Relaxed point defects in BiBaSr2Br3 (P4/mmm)

Each is one defect in a periodic cell, named by the atoms that it adds and removes. Nearby atoms may have rearranged, and its site needn't be the most stable one. Unless it was free, the lattice is the bulk crystal's, which may come from another functional.

One interstitial H atom (Ba8Bi8Br24HSr16, charge +1), relaxed in r2SCAN:
57
Lattice="0 0 -13.4924 0 13.094 -6.7462 13.094 0 -6.7462" pbc="T T T"
Br 9.856 13.048 -23.622
Bi 13.079 6.538 -20.349
Sr 6.548 9.771 -20.251
Sr 3.305 13.05 -20.264
Bi 6.579 13.039 -20.256
Sr 9.844 13.054 -20.26
Sr 9.709 6.459 -20.193
Br 9.945 9.683 -20.245
Br 13.067 3.266 -17.021
Br 6.552 3.233 -16.901
Ba 6.513 6.502 -16.887
Br 9.813 6.494 -16.924
Ba 13.057 6.529 -16.868
Br 6.56 9.769 -16.898
Ba 6.581 13.05 -16.874
Br 9.859 13.044 -16.888
Ba 0.032 13.071 -16.877
Br 3.301 13.068 -16.888
Br 3.259 6.513 -16.816
Br 0.008 9.769 -16.687
Sr 3.362 6.511 -13.559
Sr 9.827 6.492 -13.556
Sr 0.006 3.166 -13.512
Sr 6.565 3.214 -13.488
Br 9.857 3.247 -13.496
Br 3.263 3.265 -13.544
Bi 6.595 6.499 -13.509
Br 3.29 9.756 -13.484
Sr 6.585 9.785 -13.502
Br 9.863 9.754 -13.522
Sr 0.078 9.908 -13.453
Bi 6.569 13.045 -13.511
Sr 9.829 13.032 -13.502
Sr 3.31 13.079 -13.523
H 1.067 5.553 -12.475
Br 6.546 3.234 -10.162
Br 3.261 6.51 -10.176
Br 0.038 9.788 -10.169
Ba 6.575 6.501 -10.134
Br 6.564 9.767 -10.132
Ba 6.576 13.048 -10.145
Br 3.298 13.071 -10.122
Br 9.884 6.511 -9.967
Sr 3.285 6.503 -6.869
Sr 0.019 9.796 -6.867
Bi 0.031 0.018 -6.762
Br 9.857 3.243 -6.754
Br 3.27 3.251 -6.768
Bi 0.011 6.519 -6.807
Bi 6.518 6.495 -6.762
Br 3.274 9.766 -6.794
Bi 0.019 13.031 -6.759
Sr 6.543 3.213 -6.736
Sr 0.013 3.252 -6.686
Ba 0.024 6.555 -3.495
Ba 0.031 0.004 -3.389
Br 0.004 3.286 -3.388

One interstitial H atom (Ba8Bi8Br24HSr16, charge -1), relaxed in r2SCAN:
57
Lattice="0 0 -13.4924 0 13.094 -6.7462 13.094 0 -6.7462" pbc="T T T"
Br 9.788 13.018 -23.616
Ba 13.061 12.964 -23.616
Bi 12.986 6.637 -20.394
Sr 3.272 13.026 -20.288
Sr 6.561 9.811 -20.246
Bi 6.554 13.074 -20.247
Sr 9.816 13.067 -20.247
Bi 13.084 13.075 -20.243
Br 9.767 3.283 -20.142
Sr 9.813 6.509 -20.072
Br 9.793 9.834 -20.145
Br 3.269 6.491 -17.121
Br 0.008 9.772 -17.089
Br 6.57 3.263 -16.884
Ba 6.478 6.541 -16.872
Br 9.828 6.535 -16.869
Br 6.506 9.821 -16.865
Br 13.092 9.804 -16.883
Br 12.589 3.121 -16.691
Br 3.43 3.1 -13.82
Sr 9.8 6.586 -13.575
Bi 13.067 6.56 -13.616
Sr 13.047 9.831 -13.579
Br 9.766 9.859 -13.575
Bi 0.004 0.085 -13.492
Sr 6.598 3.259 -13.548
Br 9.783 3.252 -13.518
Sr 13.047 3.28 -13.52
Bi 6.447 6.529 -13.494
Sr 6.452 9.81 -13.492
Br 3.246 9.863 -13.411
Sr 0.014 9.815 -13.345
Sr 0.315 3.402 -13.018
Sr 3.132 6.219 -13.022
H 1.736 4.801 -11.686
Br 9.871 6.544 -10.355
Ba 0.191 6.356 -10.237
Br 3.246 0.035 -10.136
Ba 6.521 0.003 -10.131
Br 9.796 0.027 -10.112
Ba 13.074 0.067 -10.111
Br 6.509 3.28 -10.132
Ba 6.682 6.559 -10.116
Br 6.599 9.833 -10.134
Br 3.256 13.062 -10.14
Ba 6.525 13.09 -10.131
Br 3.424 7.056 -9.954
Br 3.263 3.27 -6.86
Sr 3.256 -0.001 -6.76
Bi 6.535 0.002 -6.757
Sr 6.536 3.283 -6.765
Bi 6.558 6.547 -6.756
Sr 3.263 6.579 -6.776
Br 3.283 9.841 -6.773
Sr 9.822 0.073 -6.746
Br 0.031 3.272 -3.623
Ba 0.042 6.506 -3.472

One interstitial H atom (Ba8Bi8Br24HSr16, atomic moments summing to 0.5 μB), loosely relaxed in r2SCAN:
57
Lattice="0 0 -13.4924 0 13.094 -6.7462 13.094 0 -6.7462" pbc="T T T"
Br 9.844 13.047 -23.63
Bi 12.999 6.612 -20.4
Sr 6.566 9.776 -20.25
Sr 3.295 13.025 -20.276
Bi 6.572 13.043 -20.256
Sr 9.839 13.054 -20.258
Br 9.847 3.258 -20.218
Sr 9.758 6.492 -20.239
Br 9.832 9.786 -20.239
Br 6.574 3.23 -16.911
Ba 6.514 6.504 -16.875
Br 9.835 6.498 -16.92
Br 6.55 9.777 -16.887
Ba 0.023 13.03 -16.889
Br 3.299 13.066 -16.873
Ba 6.573 13.051 -16.881
Br 9.847 13.063 -16.879
Br 12.99 3.206 -16.813
Br 3.255 6.485 -16.843
Br 0.024 9.784 -16.832
Br 3.368 3.153 -13.616
Sr 9.817 6.523 -13.597
Bi 13.091 6.542 -13.587
Sr 6.592 3.225 -13.493
Br 9.833 3.248 -13.51
Bi 6.53 6.497 -13.507
Br 3.266 9.772 -13.479
Sr 6.527 9.772 -13.501
Br 9.828 9.792 -13.544
Sr 0.025 9.857 -13.517
Bi 0.016 13.092 -13.508
Sr 3.289 13.057 -13.515
Bi 6.565 13.052 -13.511
Sr 9.844 13.089 -13.505
Sr 3.227 6.392 -13.429
Sr 0.142 3.299 -13.34
H 1.294 5.25 -12.292
Br 6.557 3.23 -10.151
Ba 0.071 6.469 -10.223
Br 0.023 9.797 -10.172
Ba 6.596 6.506 -10.138
Br 9.846 6.5 -10.121
Br 6.569 9.779 -10.145
Br 3.298 13.047 -10.143
Ba 6.571 13.051 -10.139
Br 3.329 6.625 -10.045
Sr -0.001 9.813 -6.897
Br 3.286 3.245 -6.773
Sr 3.273 6.517 -6.798
Bi 6.529 6.508 -6.758
Br 3.278 9.784 -6.786
Sr 6.562 3.235 -6.735
Sr 0.004 3.265 -6.745
Br 0.034 3.282 -3.464
Ba 0.004 6.537 -3.495
Ba 0.025 0.028 -3.381
Bi 0.025 0.003 -0.014
